Relaxed surfaces of Mg2CuZn3 (R-3m)

Miller indices refer to the conventional cell with roughly a = 5.1 Å, c = 12.5 Å. A slab's termination, or an adsorbate's site, needn't be the most stable one. Unless it was free, the lattice is the bulk crystal's, which may come from another functional.

A (10-11) slab (4 Cu, 8 Mg and 12 Zn atoms), relaxed in r2SCAN with the first 8 atoms held:
24
Lattice="5.0686 0 0 -2.5286 4.3928 0 0 0 29.3424" pbc="T T F"
Zn 1.276 2.193 11.827
Mg 3.793 0.738 12.351
Zn 1.276 0.728 13.898
Cu 0.011 2.924 13.898
Zn 2.546 2.924 13.898
Mg 3.827 0.718 15.445
Zn -1.253 3.655 15.969
Mg 1.264 2.2 16.493
Mg 1.291 2.184 7.223
Zn 3.773 0.749 7.547
Mg -1.257 3.657 8.171
Zn -0.002 1.454 9.727
Zn 1.279 3.669 9.727
Cu 2.548 1.458 9.779
Mg -1.242 3.649 11.282
Cu -2.517 4.386 18.038
Zn -1.258 2.196 18.059
Zn 0.009 4.388 18.059
Mg 1.307 2.175 19.583
Zn 3.863 0.697 20.123
Mg -1.252 3.654 20.786
Cu 2.524 1.471 22.012
Zn 0.04 1.465 22.273
Zn 1.29 3.628 22.273

A (10-11) slab (8 Cu, 16 Mg and 24 Zn atoms), relaxed in r2SCAN with the first 22 atoms held:
48
Lattice="5.0686 0 0 -0.0113 8.7856 0 0 0 30.8894" pbc="T T F"
Zn 3.793 2.193 11.827
Zn 1.253 6.586 11.827
Mg 1.276 0.738 12.351
Mg 3.804 5.13 12.351
Zn 3.793 0.728 13.898
Zn 2.523 2.924 13.898
Cu 5.057 2.924 13.898
Zn 1.253 5.121 13.898
Cu 2.517 7.317 13.898
Zn 5.052 7.317 13.898
Mg 1.242 0.718 15.445
Mg 3.77 5.111 15.445
Zn 1.253 3.655 15.969
Zn 3.782 8.048 15.969
Mg 3.804 2.2 16.493
Mg 1.264 6.592 16.493
Zn 1.253 2.19 18.04
Cu 2.517 4.386 18.04
Zn 5.052 4.386 18.04
Zn 3.782 6.583 18.04
Zn 2.512 8.779 18.04
Cu 5.046 8.779 18.04
Mg 3.811 2.181 7.238
Zn 1.322 0.913 7.623
Zn 3.88 5.022 7.645
Mg 1.273 3.744 8.163
Mg 3.804 8.009 8.18
Zn 2.501 5.871 9.655
Cu 5.037 5.869 9.748
Zn 1.241 8.047 9.657
Cu 2.525 1.45 9.807
Zn 5.062 1.449 9.757
Zn 3.769 3.652 9.784
Mg 1.239 3.656 11.278
Mg 3.765 8.036 11.267
Mg 3.769 2.157 19.6
Mg 1.229 6.59 19.577
Zn 1.217 0.7 20.112
Zn 3.757 5.115 20.13
Mg 1.267 3.666 20.54
Mg 3.783 8.049 20.82
Cu 2.49 1.538 22.056
Cu 0.063 5.803 22.07
Zn 1.245 8.021 22.247
Zn 5.018 1.469 22.26
Zn 3.793 3.65 22.317
Zn 2.536 5.874 22.291
Mg 1.263 3.659 23.446

A (02-21) slab (10 Cu, 20 Mg and 30 Zn atoms), relaxed in r2SCAN:
60
Lattice="5.0743 0 0 0 16.8021 0 0 0 25.1378" pbc="T T F"
Cu 0 16.768 7.561
Mg 0 4.582 8.015
Mg 2.537 12.892 8.027
Zn 0 14.449 8.096
Zn 1.25 1.985 8.155
Zn 3.824 1.985 8.155
Zn 2.537 6.13 8.162
Zn 1.306 10.346 8.221
Zn 3.769 10.346 8.221
Mg 2.537 16.073 8.346
Mg 0 7.651 8.418
Cu 2.537 3.826 9.271
Cu 0 12.237 9.289
Mg 2.537 8.375 10.106
Mg 0 16.772 10.18
Zn 2.537 1.512 10.358
Zn 1.278 5.741 10.391
Zn 3.796 5.741 10.391
Zn 0 9.903 10.371
Zn 1.267 14.14 10.371
Zn 3.808 14.14 10.371
Mg 0 3.072 10.66
Mg 2.537 11.452 10.706
Cu 0 7.631 11.481
Cu 2.537 16.033 11.471
Mg 2.537 3.807 12.286
Mg 0 12.204 12.285
Zn 1.271 1.151 12.562
Zn 3.803 1.151 12.562
Zn 0 5.343 12.569
Zn 1.271 9.535 12.576
Zn 3.803 9.535 12.576
Zn 2.537 13.744 12.569
Mg 2.537 6.879 12.852
Mg 0 15.284 12.852
Cu 0 3.055 13.657
Cu 2.537 11.455 13.667
Mg 2.537 16.036 14.432
Mg 0 7.614 14.478
Zn 1.278 4.945 14.747
Zn 3.796 4.945 14.747
Zn 0 0.783 14.767
Zn 2.537 9.174 14.78
Zn 1.267 13.348 14.767
Zn 3.808 13.348 14.767
Mg 2.537 2.311 15.031
Mg 0 10.716 14.958
Cu 0 15.251 15.849
Cu 2.537 6.86 15.866
Mg 0 3.035 16.72
Mg 2.537 11.415 16.792
Zn 1.306 0.34 16.917
Zn 3.769 0.34 16.917
Zn 2.537 4.556 16.976
Zn 1.25 8.701 16.983
Zn 3.824 8.701 16.983
Zn 0 13.039 17.042
Mg 0 6.104 17.123
Mg 2.537 14.596 17.111
Cu 0 10.72 17.577

A (11-23) slab (10 Cu, 20 Mg and 30 Zn atoms), relaxed in r2SCAN:
60
Lattice="8.7856 0 0 2.9176 9.7083 0 0 0 25.1334" pbc="T T F"
Zn 3.676 5.538 7.381
Mg 8.003 4.197 8.04
Mg 9.428 9.096 8.026
Zn 8.922 1.335 8.21
Zn 5.15 3.728 8.153
Zn 10.286 6.221 8.178
Zn 6.564 8.663 8.21
Cu 4.399 1.235 8.433
Mg 2.237 3.249 8.393
Cu 5.826 6.132 8.36
Mg 3.671 8.156 8.412
Zn 6.629 1.993 9.201
Zn 8.064 6.827 9.184
Mg 2.208 0.669 10.102
Mg 3.643 5.526 10.223
Zn 8.057 0.217 10.357
Cu 8.782 2.64 10.416
Zn 4.401 2.683 10.403
Zn 9.523 5.076 10.375
Zn 5.871 7.502 10.401
Cu 10.21 7.499 10.416
Mg 6.566 4.612 10.673
Mg 8.03 9.464 10.691
Zn 2.188 3.299 11.46
Zn 3.645 8.161 11.451
Mg 6.59 1.99 12.314
Mg 8.066 6.839 12.278
Zn 3.654 1.536 12.567
Cu 4.382 3.965 12.58
Zn 8.774 3.969 12.563
Zn 5.112 6.391 12.567
Cu 5.843 8.816 12.553
Zn 10.237 8.813 12.571
Mg 0.717 1.083 12.819
Mg 2.159 5.942 12.855
Zn 6.58 4.62 13.682
Zn 8.037 9.482 13.673
Mg 2.195 3.317 14.443
Mg 3.659 8.169 14.461
Zn 2.906 0.39 14.73
Cu 7.311 0.433 14.718
Zn 4.354 5.279 14.732
Cu 8.801 5.283 14.718
Zn 8.036 2.856 14.776
Zn 9.487 7.706 14.758
Mg 6.582 7.255 14.91
Mg 5.099 2.403 15.032
Zn 0.678 1.08 15.933
Zn 2.16 5.954 15.949
Cu 2.908 1.837 16.7
Mg 6.554 4.626 16.721
Mg 7.988 9.532 16.74
Cu 4.398 6.649 16.774
Zn 7.171 1.738 16.924
Zn 3.661 4.118 16.924
Zn 8.725 6.56 16.956
Zn 5.075 9.053 16.98
Mg 9.582 3.685 17.108
Mg 11.007 8.584 17.094
Zn 6.548 7.243 17.753

A (01-12) slab (8 Cu, 16 Mg and 24 Zn atoms), relaxed in r2SCAN with the first 22 atoms held:
48
Lattice="7.1721 0 0 0.008 7.1721 0 0 0 28.6642" pbc="T T F"
Zn 0.012 1.783 11.632
Zn 1.807 3.576 11.632
Zn 3.602 5.369 11.632
Zn 5.397 7.162 11.632
Mg 4.508 2.667 12.517
Mg 0.926 6.254 12.517
Zn 1.807 1.781 13.425
Cu 0.016 3.574 13.425
Zn 5.397 5.367 13.425
Cu 3.606 7.16 13.425
Mg 6.279 0.894 14.332
Mg 2.697 4.481 14.332
Zn 3.602 1.779 15.218
Zn 5.397 3.572 15.218
Zn 0.02 5.365 15.218
Zn 1.815 7.158 15.218
Mg 0.926 2.663 16.103
Mg 4.516 6.249 16.103
Zn 5.397 1.777 17.011
Cu 3.606 3.57 17.011
Zn 1.815 5.363 17.011
Cu 0.024 7.156 17.011
Mg 2.707 4.47 7.341
Zn 3.464 1.846 8.046
Zn 5.33 3.71 8.046
Zn 0.035 5.297 8.036
Zn 1.883 7.143 8.036
Mg 0.776 2.531 8.801
Mg 4.648 6.399 8.801
Zn 5.393 1.781 9.749
Cu 0.031 7.149 9.835
Cu 3.602 3.574 9.914
Zn 1.814 5.364 9.868
Mg 2.694 0.901 10.725
Mg 6.276 4.479 10.725
Mg 2.7 0.883 17.934
Mg 6.294 4.474 17.934
Zn 0.049 1.743 18.745
Zn 5.437 7.125 18.745
Zn 1.83 3.56 18.872
Zn 3.618 5.346 18.872
Mg 4.4 2.775 19.843
Mg 1.09 6.088 19.964
Cu 3.68 0.14 20.431
Cu 7.036 3.492 20.431
Zn 1.788 1.639 20.647
Zn 5.539 5.386 20.647
Mg 6.244 0.93 21.311

A (11-20) slab (5 Cu, 10 Mg and 15 Zn atoms), relaxed in r2SCAN:
30
Lattice="5.0686 0 0 -0.0113 7.1721 0 0 0 27.0057" pbc="T T F"
Zn 3.85 5.229 7.314
Zn 2.5 0.013 8.33
Mg 3.83 2.593 8.309
Mg 1.277 4.58 8.355
Cu 5.041 7.144 8.563
Zn 1.284 1.856 9.5
Zn 3.738 5.43 9.804
Mg 3.803 0.96 10.927
Zn 0.003 3.582 10.896
Cu 2.519 3.58 10.924
Mg 1.228 6.282 10.966
Zn 1.262 1.796 12.189
Zn 3.797 5.355 12.269
Cu 0.004 0.017 13.503
Zn 2.533 0.024 13.503
Mg 3.79 2.668 13.503
Mg 1.272 4.486 13.503
Zn 3.797 5.355 14.736
Zn 1.262 1.796 14.816
Mg 1.228 6.282 16.04
Mg 3.803 0.96 16.078
Zn 0.003 3.582 16.109
Cu 2.519 3.58 16.082
Zn 3.738 5.43 17.202
Zn 1.284 1.856 17.506
Cu 5.041 7.144 18.442
Zn 2.5 0.013 18.675
Mg 3.83 2.593 18.697
Mg 1.277 4.58 18.651
Zn 3.85 5.229 19.692

A (0001) slab (4 Cu, 8 Mg and 12 Zn atoms), relaxed in r2SCAN with the first 8 atoms held:
24
Lattice="5.0743 0 0 -2.5371 4.3944 0 0 0 29.2945" pbc="T T F"
Cu 0 0 11.794
Mg 2.537 1.465 12.292
Zn 0 1.465 13.862
Zn -1.269 3.662 13.862
Zn 1.269 3.662 13.862
Mg 2.537 1.465 15.432
Cu 0 2.93 15.93
Mg 0 0 16.428
Mg 0 0 7.168
Cu 2.537 1.465 7.69
Mg 0 2.93 8.041
Zn 1.269 0.733 9.722
Zn 3.805 0.733 9.722
Zn 2.537 2.929 9.722
Mg 0 2.93 11.268
Zn -1.263 2.2 18.016
Zn 1.263 2.2 18.016
Zn 0 4.388 18.016
Mg 0 0 19.562
Cu 2.537 1.465 20.075
Mg 0 2.93 20.683
Zn 1.257 0.726 22.149
Zn 3.817 0.726 22.149
Zn 2.537 2.943 22.149

A (01-15) slab (10 Cu, 20 Mg and 30 Zn atoms), relaxed in r2SCAN:
60
Lattice="5.0743 0 0 0 16.8226 0 0 0 25.1246" pbc="T T F"
Zn 2.537 3.173 7.326
Mg 0 6.934 7.995
Mg 2.537 15.232 8.001
Zn 1.291 1.14 8.171
Zn 3.784 1.14 8.171
Cu 2.537 5.32 8.309
Zn 1.225 9.597 8.267
Zn 3.849 9.597 8.267
Mg 0 3.834 8.393
Cu 0 13.641 8.391
Mg 2.537 12.209 8.474
Zn 2.537 7.645 9.22
Zn 0 16.033 9.157
Mg 0 11.461 10.104
Mg 2.537 3.057 10.152
Cu 0 1.527 10.354
Zn 1.268 5.746 10.405
Zn 3.806 5.746 10.405
Cu 2.537 9.941 10.412
Zn 1.268 14.152 10.427
Zn 3.806 14.152 10.427
Mg 2.537 0.012 10.637
Mg 0 8.43 10.711
Zn 0 3.815 11.45
Zn 2.537 12.223 11.49
Mg 0 16.041 12.242
Mg 2.537 7.631 12.265
Zn 1.264 1.889 12.539
Zn 3.81 1.889 12.539
Cu 0 6.102 12.562
Zn 1.264 10.315 12.586
Zn 3.81 10.315 12.586
Cu 2.537 14.513 12.562
Mg 2.537 4.572 12.859
Mg 0 12.985 12.882
Zn 2.537 16.803 13.634
Zn 0 8.389 13.675
Mg 0 3.773 14.413
Mg 2.537 12.192 14.488
Cu 2.537 2.263 14.713
Zn 1.268 6.458 14.72
Zn 3.806 6.458 14.72
Zn 1.268 14.874 14.698
Zn 3.806 14.874 14.698
Cu 0 10.677 14.77
Mg 0 0.743 15.02
Mg 2.537 9.147 14.973
Zn 2.537 4.558 15.905
Zn 0 12.993 15.967
Mg 0 8.369 16.731
Cu 0 15.385 16.734
Mg 2.537 16.817 16.65
Cu 2.537 6.883 16.815
Zn 1.225 2.606 16.858
Zn 3.849 2.606 16.858
Zn 1.291 11.064 16.954
Zn 3.784 11.064 16.954
Mg 0 5.269 17.13
Mg 2.537 13.794 17.123
Zn 2.537 9.03 17.799

A (21-31) slab (14 Cu, 28 Mg and 42 Zn atoms), relaxed in r2SCAN:
84
Lattice="10.1372 0 0 2.5173 11.0533 0 0 0 25.8438" pbc="T T F"
Zn 3.761 4.927 7.305
Mg 3.798 0.293 7.566
Mg 8.881 0.275 7.59
Zn 5.106 2.861 7.969
Zn 6.428 8.355 7.955
Zn 11.461 8.355 7.966
Zn 10.153 2.859 8.063
Cu 2.542 2.858 8.176
Cu 7.631 2.8 8.254
Mg 1.269 5.496 8.507
Mg 6.357 5.48 8.466
Zn 1.269 0.824 8.694
Zn 6.303 0.816 8.686
Mg 3.806 7.318 8.903
Mg 8.872 7.35 8.949
Zn 8.897 4.496 9.456
Zn 5.01 9.833 9.535
Zn 10.082 9.852 9.549
Cu 2.512 9.886 9.627
Cu 7.571 9.882 9.622
Zn 3.835 4.348 9.724
Mg 8.857 1.439 10.317
Mg 3.775 1.454 10.304
Zn 6.298 7.86 10.465
Zn 11.383 7.863 10.462
Mg 1.271 3.247 10.68
Mg 6.355 3.248 10.664
Zn 6.34 0.328 11.214
Zn 7.597 5.823 11.22
Zn 1.269 0.291 11.252
Zn 2.522 5.83 11.264
Cu 5.061 5.828 11.282
Cu 10.128 5.821 11.252
Mg 3.77 8.402 11.872
Mg 8.836 8.406 11.859
Zn 8.866 3.788 12.047
Zn 3.78 3.806 12.192
Mg 6.317 10.171 12.31
Mg 11.407 10.167 12.307
Cu 2.525 1.732 12.921
Zn 5.063 1.743 12.922
Zn 10.132 1.743 12.922
Cu 7.601 1.755 12.923
Zn 6.322 7.27 12.922
Zn 11.39 7.27 12.922
Mg 1.236 4.373 13.537
Mg 6.326 4.369 13.534
Zn 8.863 10.734 13.652
Zn 3.777 10.752 13.797
Mg 3.807 6.133 13.985
Mg 8.874 6.138 13.972
Zn 3.786 3.159 14.629
Zn 8.857 3.195 14.592
Cu 2.515 8.719 14.592
Zn 5.046 8.716 14.624
Cu 7.582 8.712 14.561
Zn 10.121 8.71 14.58
Mg 3.771 0.239 15.18
Mg 8.854 0.239 15.163
Zn 6.345 6.68 15.379
Zn 11.397 6.677 15.382
Mg 1.269 2.047 15.527
Mg 6.351 2.032 15.54
Zn 8.808 10.192 16.119
Cu 5.072 4.658 16.221
Cu 10.132 4.654 16.217
Zn 2.561 4.688 16.295
Zn 7.634 4.707 16.309
Zn 3.746 10.043 16.387
Mg 3.772 7.189 16.895
Mg 8.838 7.222 16.941
Zn 8.856 2.662 17.15
Zn 3.823 2.67 17.157
Mg 11.374 9.043 17.337
Mg 6.286 9.059 17.378
Cu 2.495 0.686 17.59
Cu 7.584 0.628 17.668
Zn 10.11 0.627 17.781
Zn 5.02 0.625 17.874
Zn 6.215 6.184 17.889
Zn 11.319 6.185 17.878
Mg 1.245 3.211 18.254
Mg 6.328 3.193 18.278
Zn 8.882 9.612 18.539

A (12-32) slab (7 Cu, 14 Mg and 21 Zn atoms), relaxed in r2SCAN with the first 16 atoms held:
42
Lattice="7.1721 0 0 -3.574 8.015 0 0 0 25.5511" pbc="T T F"
Mg -0.902 6.03 10.765
Zn 1.791 0.806 11.171
Cu 3.59 4.813 11.171
Mg 0.91 3.597 11.577
Zn 3.586 2.409 11.973
Zn 1.799 6.417 11.973
Mg 6.263 1.222 12.37
Cu 3.582 0.005 12.776
Zn 5.381 4.013 12.776
Mg -2.673 6.804 13.182
Zn 1.791 1.609 13.578
Zn 0.004 5.616 13.578
Mg 2.681 4.429 13.974
Cu 0 3.212 14.38
Zn 1.799 7.22 14.38
Mg 4.492 1.996 14.786
Zn 1.95 5.088 7.22
Mg 2.685 7.729 7.649
Zn 5.293 2.302 8.002
Mg 4.632 5.208 8.2
Cu 0.013 6.416 8.192
Zn 0.026 3.947 8.588
Zn -1.752 7.983 8.67
Mg 2.641 2.795 9.035
Cu 0.035 1.593 9.51
Zn 1.807 5.575 9.644
Mg 4.453 0.404 9.971
Zn 5.407 3.238 10.355
Zn 3.601 7.221 10.365
Zn -0.011 0.793 15.183
Zn -1.779 4.817 15.178
Mg -0.889 7.623 15.464
Cu 3.589 6.366 15.987
Zn 1.698 2.475 16.138
Mg 0.988 5.214 16.473
Zn 3.58 3.965 16.837
Zn 1.882 7.984 16.933
Mg -1.036 2.774 17.175
Cu 3.596 1.518 17.316
Zn -1.781 5.565 17.621
Mg 0.942 0.258 17.834
Zn -0.118 7.237 18.165

A (10-14) slab (5 Cu, 10 Mg and 15 Zn atoms), relaxed in r2SCAN with the first 8 atoms held:
30
Lattice="5.0743 0 0 0 7.1721 0 0 0 26.9915" pbc="T T F"
Zn 2.537 3.578 12.229
Cu 0 7.164 12.229
Zn 1.269 1.783 13.496
Zn 3.806 1.783 13.496
Mg 0 4.484 13.511
Mg 2.537 6.255 13.48
Cu 2.537 3.574 14.763
Zn 0 7.16 14.763
Cu 0 7.056 7.471
Zn 1.284 1.88 8.336
Zn 3.79 1.88 8.336
Mg 2.537 6.334 8.286
Mg 0 4.472 8.359
Cu 2.537 3.614 9.622
Zn 0 0.084 9.801
Mg 0 2.738 10.907
Zn 1.277 5.373 10.924
Zn 3.797 5.373 10.924
Mg 2.537 0.927 10.95
Mg 0 2.706 16.05
Mg 2.537 0.904 16.064
Zn 1.276 5.352 16.093
Zn 3.798 5.352 16.093
Cu 0 0.057 17.181
Zn 2.537 3.57 17.424
Zn 1.268 1.756 18.627
Zn 3.806 1.756 18.627
Mg 2.537 6.317 18.629
Mg 0 4.373 18.687
Zn 0 6.912 19.638

A (20-25) slab (14 Cu, 28 Mg and 42 Zn atoms), relaxed in r2SCAN:
84
Lattice="10.1485 0 0 -2.5371 11.0487 0 0 0 25.8357" pbc="T T F"
Cu 0.001 0.007 7.466
Mg -0.003 4.631 7.549
Mg 5.077 4.639 7.554
Zn 1.282 2.108 7.919
Zn 8.857 2.107 7.916
Zn 3.804 2.141 8.032
Zn 6.348 2.14 8.026
Zn 5.065 7.747 8.009
Zn 0.009 7.754 8.004
Mg 5.093 10.501 8.441
Mg -0.024 10.501 8.45
Cu 2.507 4.053 8.835
Cu 7.638 4.059 8.844
Mg 2.541 8.67 8.946
Mg 7.606 8.71 8.909
Zn 5.077 0.511 9.47
Zn -1.282 6.142 9.529
Zn 1.274 6.134 9.527
Zn 3.796 6.117 9.531
Zn 6.355 6.13 9.531
Zn -0.01 0.647 9.738
Mg -0.009 3.458 10.283
Mg 5.08 3.465 10.307
Cu -0.004 8.087 10.517
Cu 5.076 8.08 10.519
Mg 2.55 1.707 10.662
Mg 7.593 1.71 10.664
Zn 2.537 4.649 11.236
Zn -1.268 10.138 11.243
Zn 6.338 10.137 11.246
Zn 1.27 10.158 11.197
Zn 3.806 10.16 11.197
Zn 7.608 4.68 11.267
Mg 2.538 7.553 11.849
Mg 7.609 7.561 11.851
Cu 5.073 1.137 12.062
Cu 0.003 1.113 12.181
Mg -0.006 5.845 12.314
Mg 5.08 5.844 12.319
Zn 1.269 3.189 12.918
Zn 3.808 3.186 12.924
Zn 6.343 3.189 12.918
Zn 8.877 3.192 12.912
Zn 0 8.713 12.918
Zn 5.074 8.713 12.918
Mg 2.543 0.533 13.522
Mg 7.606 0.533 13.516
Cu 2.534 5.264 13.655
Cu 7.613 5.24 13.774
Mg 2.54 9.865 13.985
Mg 7.611 9.873 13.987
Zn 0 1.729 14.6
Zn 5.077 1.698 14.568
Zn -1.27 7.268 14.639
Zn 1.268 7.288 14.593
Zn 3.811 7.289 14.59
Zn 6.342 7.266 14.639
Mg -0.013 4.671 15.174
Mg 5.092 4.668 15.172
Cu 0.004 9.339 15.319
Cu 5.072 9.346 15.317
Mg 7.605 2.912 15.529
Mg 2.546 2.919 15.553
Zn 2.547 5.73 16.098
Zn 1.263 0.244 16.308
Zn 3.819 0.235 16.306
Zn 6.331 0.248 16.305
Zn 8.889 0.26 16.304
Zn 7.609 5.866 16.365
Mg 2.543 8.716 16.927
Mg 7.608 8.756 16.89
Cu 0.03 2.324 17.001
Cu 5.048 2.318 16.992
Mg 0.024 6.925 17.385
Mg 5.056 6.925 17.395
Zn 6.338 4.238 17.809
Zn 8.882 4.236 17.804
Zn -0.009 9.672 17.832
Zn 5.083 9.679 17.827
Zn 1.255 4.27 17.916
Zn 3.829 4.27 17.92
Mg 2.54 1.746 18.286
Mg 7.609 1.739 18.281
Cu 2.537 6.371 18.369
